Relaxed surfaces of Cu2SiS3 (Cc)

Miller indices refer to the conventional cell with roughly a = 6.3 Å, b = 11.2 Å, c = 6.3 Å, beta = 108.4°. A slab's termination, or an adsorbate's site, needn't be the most stable one. Unless it was free, the lattice is the bulk crystal's, which may come from another functional.

A (110) slab (16 Cu, 24 S and 8 Si atoms), relaxed in r2SCAN with the first 18 atoms held:
48
Lattice="8.2365 0 0 0.1492 9.6312 0 0 0 24.6814" pbc="T T F"
Cu 6.847 0.149 10.537
Cu 2.804 4.964 10.537
S 1.895 2.884 10.76
S 6.088 7.7 10.76
Cu 3.585 1.489 11.419
Cu 7.778 6.305 11.419
S 6.85 4.234 11.647
S 2.806 9.049 11.647
Cu 0.254 2.798 12.341
Cu 4.447 7.613 12.341
S 7.556 0.746 12.636
S 3.513 5.562 12.636
Cu 5.203 4.169 13.223
Cu 1.16 8.984 13.223
S 4.429 2.016 13.52
S 0.386 6.832 13.52
Si 6.137 0.715 14.181
Si 2.093 5.531 14.181
S 2.473 2.33 7.223
S 6.501 6.99 7.161
Cu 7.639 8.615 7.917
S 7.679 3.55 8.235
S 3.637 8.331 8.249
Cu 3.831 0.963 8.337
Cu 8.04 5.824 8.318
Si 1.229 2.348 8.823
Si 5.299 6.997 8.918
S 4.537 4.943 9.041
S 0.432 0.223 9.168
Si 6.12 3.596 9.772
Si 2.112 8.375 9.789
S 5.283 1.649 9.877
S 1.233 6.454 9.881
S 1.36 3.448 14.215
S 5.562 8.274 14.272
Si 2.853 2.06 15.117
S 2.02 0.122 15.194
Cu 7.659 3.366 15.205
S 6.172 4.966 15.201
Si 7.112 6.887 15.183
Cu 3.599 8.069 15.208
S 6.974 1.409 16.027
S 2.682 6.23 16.053
Cu 4.243 4.61 16.196
Cu 0.309 9.29 16.252
Cu 5.108 2.001 16.836
S 7.685 7.452 17.044
S 3.182 2.817 17.064

A (010) slab (8 Cu, 12 S and 4 Si atoms), relaxed in r2SCAN:
24
Lattice="6.3083 0 0 1.977 5.9693 0 0 0 23.5611" pbc="T T F"
S 4.079 5.094 6.854
S 6.219 2.332 6.98
Cu 0.351 0.256 7.684
Si 4.509 3.253 7.721
S 3.134 2.125 8.83
Cu 5.042 5.695 8.817
Cu 0.966 2.905 8.932
S 7.281 5.199 9.153
Cu 4.074 2.952 10.726
S 6.259 2.065 10.909
S 4.051 5.239 10.881
Si 2.022 5.791 10.868
S 3.062 2.255 12.68
Si 1.034 2.806 12.693
S 7.248 5.05 12.652
Cu 5.062 5.936 12.835
S 6.292 2.215 14.408
Cu 1.954 5.889 14.629
Cu 4.053 2.71 14.744
S 4.122 5.11 14.731
Si 3.52 0.268 15.84
Cu 1.34 3.241 15.877
S 7.208 5.317 16.581
S 3.09 2.109 16.707

A (110) slab (8 Cu, 12 S and 4 Si atoms), relaxed in r2SCAN with the first 10 atoms held:
24
Lattice="6.2882 0 0 -0.9917 6.3077 0 0 0 24.3866" pbc="T T F"
Cu 3.298 1.874 10.242
S 3.315 6.149 10.465
Cu 0.173 0.238 11.124
S 0.171 4.503 11.352
Cu 2.326 4.836 12.046
S 3.296 2.802 12.341
Cu 5.45 3.2 12.928
S 0.312 1.224 13.225
Si 2.407 1.695 13.887
S 2.465 6.051 14.024
S 4.116 6.244 6.995
S 1.273 4.67 7.969
Cu 0.763 0.057 8.059
Si 3.392 5.169 8.555
S 4.428 3.209 8.773
Si 0.189 3.52 9.447
S 1.147 1.631 9.613
Si 5.519 0.053 14.82
S 5.433 4.435 14.923
Cu 1.316 4.499 14.98
S 2.385 2.735 15.787
Cu 4.648 2.718 16.038
Cu 0.751 1.67 16.597
S 5.183 0.709 16.836

A (13-3) slab (24 Cu, 36 S and 12 Si atoms), relaxed in r2SCAN with the first 24 atoms held:
72
Lattice="10.9708 0 0 -3.6469 10.4492 0 0 0 23.501" pbc="T T F"
S 2.465 4.509 10.717
Cu 7.937 0.647 10.792
S -1.18 4.633 10.802
Cu 0.683 5.949 10.845
Cu 4.284 5.87 10.813
S -1.184 9.844 10.792
S 6.255 9.912 10.841
Si 0.72 0.559 10.896
Cu 4.325 0.71 10.858
Si 8.055 5.806 10.912
S 2.472 9.68 10.877
S 6.209 4.575 10.96
S 7.995 7.129 12.541
S 7.993 2.015 12.616
Cu 2.496 3.267 12.615
S 4.35 7.253 12.625
Cu -1.157 8.49 12.637
S 0.678 1.851 12.701
S 4.46 2.083 12.665
Si 6.25 3.179 12.72
Cu -1.116 3.33 12.682
Si 2.614 8.427 12.736
Cu 6.212 8.569 12.669
S 0.768 7.195 12.784
S -1.244 9.587 6.584
S -1.28 4.684 6.84
S 6.139 4.673 6.861
S 6.143 10.057 6.854
S 2.364 4.297 7.192
S 2.519 9.825 7.459
Cu 0.885 0.317 7.629
Cu 3.643 0.576 7.559
Cu 4.232 5.436 7.732
Si 7.918 5.209 7.763
Cu 0.57 5.526 7.761
Si 8.109 0.162 7.904
Cu -1.067 8.984 8.704
Cu 6.158 3.499 8.807
Cu 9.647 3.533 8.812
Cu 5.902 8.875 8.804
S 7.951 1.97 8.934
S 4.312 2.075 8.993
Si 2.531 3.265 9.001
S 4.28 7.271 8.993
S 0.633 7.361 9.018
Si 2.468 8.371 9.05
S 7.877 6.95 9.073
S 0.677 1.977 9.169
S 2.584 9.706 14.412
S -0.982 9.968 14.438
S 6.217 4.42 14.513
S 2.524 4.661 14.451
S -1.042 4.797 14.47
Si 0.858 0.605 14.581
Cu 7.736 0.967 14.637
Si 0.798 5.884 14.649
Cu 4.371 6.019 14.581
Cu 8.109 6.293 14.641
S 6.335 9.783 14.587
Cu 4.567 0.972 14.674
Si 6.166 2.588 15.737
Cu 9.799 2.944 15.677
Si 6.487 7.908 15.698
Cu 2.599 2.895 15.782
Cu 2.811 7.951 15.803
Cu -1.003 8.221 15.766
S 0.69 1.811 16.253
S 0.833 7.055 16.376
S 4.737 7.181 16.526
S 7.979 2.053 16.609
S 4.425 2.042 16.709
S 8.189 7.268 16.673

A (021) slab (12 Cu, 18 S and 6 Si atoms), relaxed in r2SCAN with the first 12 atoms held:
36
Lattice="6.3083 0 0 -1.1772 8.1519 0 0 0 25.6771" pbc="T T F"
Cu 1.194 5.052 11.135
S 4.332 7.948 11.158
S 3.366 4.65 11.756
Si 0.296 1.555 11.957
S 2.312 1.125 12.347
Si 4.438 6.238 12.611
S 0.147 5.819 13.011
Cu 3.359 2.94 13.247
S 5.532 2.292 13.604
Cu 1.187 7.627 13.931
S 3.343 6.909 14.422
Cu 0.199 4.119 14.542
S 1.108 4.17 7.248
S 0.436 0.797 7.387
Cu 4.751 1.303 7.919
S 4.21 5.67 7.978
Si 1.191 2.426 8.471
Si 2.247 5.404 8.554
S 3.196 2.099 9.103
Cu 5.156 7.417 9.067
S 1.071 6.754 9.589
Cu 4.046 4.138 9.659
S 0.123 3.074 10.314
Cu 3.379 0.309 10.514
S 2.373 3.594 15.161
Cu 5.45 0.686 15.28
S 1.347 0.346 15.774
Si 3.443 5.296 16.05
S 5.494 4.973 16.406
Si 2.296 1.977 16.805
Cu 0.666 6.638 16.815
S 4.384 1.593 17.075
Cu -0.413 3.136 17.527
Cu 2.968 7.73 17.62
S 2.43 5.712 17.842
S 1.409 2.514 18.552
